Relaxed structures: Fm-3m ScSb(100) on Fm-3m SrS(100)

5 cells of ScSb(100) on 5 of SrS(100), with [03-1] along [01-3]; the film is strained by +2.6% and +2.6% in the plane and −0.8% along its normal. The learned potential PET-MAD placed the film on the substrate, for up to three pairs of terminations. DFT then relaxed up to 6 Å on each side of the interface, with the rest of the substrate held and the rest of the film rigid, and the same atoms of each slab alone.

The interface (30 S, 20 Sb, 20 Sc and 30 Sr atoms), relaxed in r2SCAN+rVV10:
100
Lattice="4.2603 8.5205 0 -8.5205 4.2603 0 0 0 40.96" pbc="T T F"
S -8.517 4.264 6.805
S -4.257 4.264 6.805
S 0.004 4.264 6.805
S -4.257 8.524 6.805
S 0.004 8.524 6.805
Sr -2.126 2.133 6.851
Sr -6.387 6.393 6.851
Sr -2.126 6.393 6.851
Sr 2.134 6.393 6.851
Sr -2.126 10.653 6.851
S -2.127 2.134 9.808
Sr -8.516 4.264 9.792
Sr -4.255 4.264 9.792
Sr 0.005 4.264 9.792
S -6.387 6.395 9.808
S -2.127 6.395 9.808
S 2.133 6.395 9.808
Sr -4.255 8.524 9.792
Sr 0.005 8.524 9.792
S -2.127 10.655 9.808
S 0 0 12.815
Sr -2.13 2.13 12.815
S -4.26 4.26 12.815
S 0 4.26 12.815
Sr -6.39 6.39 12.815
Sr -2.13 6.39 12.815
Sr 2.13 6.39 12.815
S -4.26 8.521 12.815
S 0 8.521 12.815
Sr -2.13 10.651 12.815
Sr 0 0 15.827
S -2.13 2.13 15.827
Sr -4.26 4.26 15.827
Sr 0 4.26 15.827
S -6.39 6.39 15.827
S -2.13 6.39 15.827
S 2.13 6.39 15.827
Sr -4.26 8.521 15.827
Sr 0 8.521 15.827
S -2.13 10.651 15.827
Sr -2.144 2.126 18.833
Sr -6.389 6.385 18.82
Sr -2.117 6.387 18.831
Sr 2.131 6.4 18.834
S 0.002 8.516 18.787
Sr -2.129 10.633 18.831
S 0.027 4.227 18.856
S -8.492 4.283 18.855
S -4.285 4.284 18.852
S -4.289 8.491 18.853
S -2.132 10.604 21.749
S -2.17 2.128 21.758
Sr -0.031 4.246 21.848
Sr -4.227 4.258 21.847
S -2.092 6.381 21.752
S 2.136 6.422 21.762
Sr -4.264 8.546 21.846
Sr 0 8.512 21.802
Sr -4.253 12.742 21.849
S -6.386 6.376 22.292
Sc -6.373 6.347 24.945
Sb -0.831 2.53 25.2
Sb -3.387 5.886 25.201
Sb -5.918 9.323 25.202
Sb -2.562 11.879 25.198
Sb 0.02 8.469 25.263
Sc -3.777 2.914 25.495
Sc -0.441 5.504 25.509
Sc 2.987 8.005 25.5
Sc -2.944 8.93 25.504
Sc -0.777 2.504 28.176
Sc -6.797 3.411 28.175
Sc -3.443 5.908 28.176
Sb -6.37 6.338 28.162
Sc 0.021 8.469 28.203
Sc -5.941 9.265 28.176
Sb -3.812 2.927 28.291
Sb -0.407 5.487 28.296
Sb 3.001 8.04 28.293
Sb -2.96 8.895 28.294
Sb -0.832 2.502 31.102
Sb -3.388 5.91 31.102
Sb 0.02 8.466 31.102
Sb -5.945 9.318 31.102
Sb -2.536 11.875 31.102
Sc -3.812 2.928 31.184
Sc -0.404 5.484 31.184
Sc -6.368 6.336 31.184
Sc 3.005 8.04 31.184
Sc -2.96 8.893 31.184
Sc -0.831 2.507 33.909
Sc -3.387 5.915 33.909
Sc 0.021 8.471 33.909
Sc -5.943 9.323 33.909
Sc -2.535 11.88 33.909
Sb -3.811 2.931 34.175
Sb -0.402 5.487 34.175
Sb -6.367 6.339 34.175
Sb 3.006 8.043 34.175
Sb -2.958 8.895 34.175

The strained slab of Fm-3m ScSb(100) alone (20 Sb and 20 Sc atoms), relaxed in r2SCAN+rVV10:
40
Lattice="4.2603 8.5205 0 -8.5205 4.2603 0 0 0 22.4" pbc="T T F"
Sb -0.831 2.501 6.726
Sb -3.387 5.909 6.726
Sb 0.021 8.465 6.726
Sb -5.943 9.317 6.726
Sb -2.535 11.873 6.726
Sc -3.813 2.927 6.975
Sc -0.406 5.484 6.975
Sc -6.37 6.335 6.975
Sc 3.003 8.04 6.976
Sc -2.962 8.892 6.975
Sc -0.833 2.498 9.692
Sc -3.388 5.906 9.692
Sc 0.02 8.462 9.693
Sc -5.945 9.313 9.692
Sc -2.537 11.87 9.692
Sb -3.815 2.924 9.799
Sb -0.406 5.48 9.799
Sb -6.371 6.332 9.799
Sb 3.002 8.036 9.799
Sb -2.963 8.888 9.799
Sb -0.835 2.493 12.623
Sb -3.391 5.901 12.623
Sb 0.017 8.457 12.623
Sb -5.947 9.309 12.623
Sb -2.539 11.866 12.623
Sc -3.814 2.919 12.704
Sc -0.406 5.475 12.704
Sc -6.37 6.327 12.704
Sc 3.002 8.031 12.704
Sc -2.962 8.883 12.704
Sc -0.833 2.498 15.43
Sc -3.389 5.906 15.43
Sc 0.019 8.462 15.43
Sc -5.945 9.314 15.43
Sc -2.537 11.87 15.43
Sb -3.813 2.921 15.695
Sb -0.405 5.478 15.695
Sb -6.369 6.33 15.695
Sb 3.003 8.034 15.695
Sb -2.961 8.886 15.695
